Relaxed point defects in BiIn4Te3 (R-3m)

Each is one defect in a periodic cell, named by the atoms that it adds and removes. Nearby atoms may have rearranged, and its site needn't be the most stable one. Unless it was free, the lattice is the bulk crystal's, which may come from another functional.

One interstitial H atom (Bi3HIn12Te9), relaxed in r2SCAN+rVV10 with the lattice free:
25
Lattice="6.5697 3.8301 0.0256 -13.1393 0.0001 0.0001 0.0001 -2.4488 14.4143" pbc="T T T"
Bi -4.366 0.012 0.005
Bi -0.014 0.012 0.005
H -8.759 1.292 0.89
In -4.401 2.586 1.814
In 0.021 2.586 1.814
In 4.38 2.89 1.978
Te -6.586 1.349 3.558
Te 2.207 1.349 3.558
Te -2.19 1.456 3.671
In -4.4 0.061 5.431
In 0.02 0.061 5.431
In -8.759 0.13 5.463
Te -10.945 -1.223 7.209
Te -6.574 -1.223 7.209
Te -2.19 -1.224 7.216
In -6.545 1.323 9.021
In -2.19 1.263 8.989
In 2.166 1.323 9.021
Te -8.759 -0.036 10.799
Te -4.39 0.033 10.868
Te 0.011 0.033 10.868
In -2.19 -1.45 12.429
In -10.942 -1.184 12.691
In -6.577 -1.184 12.691
Bi -2.19 1.103 14.296
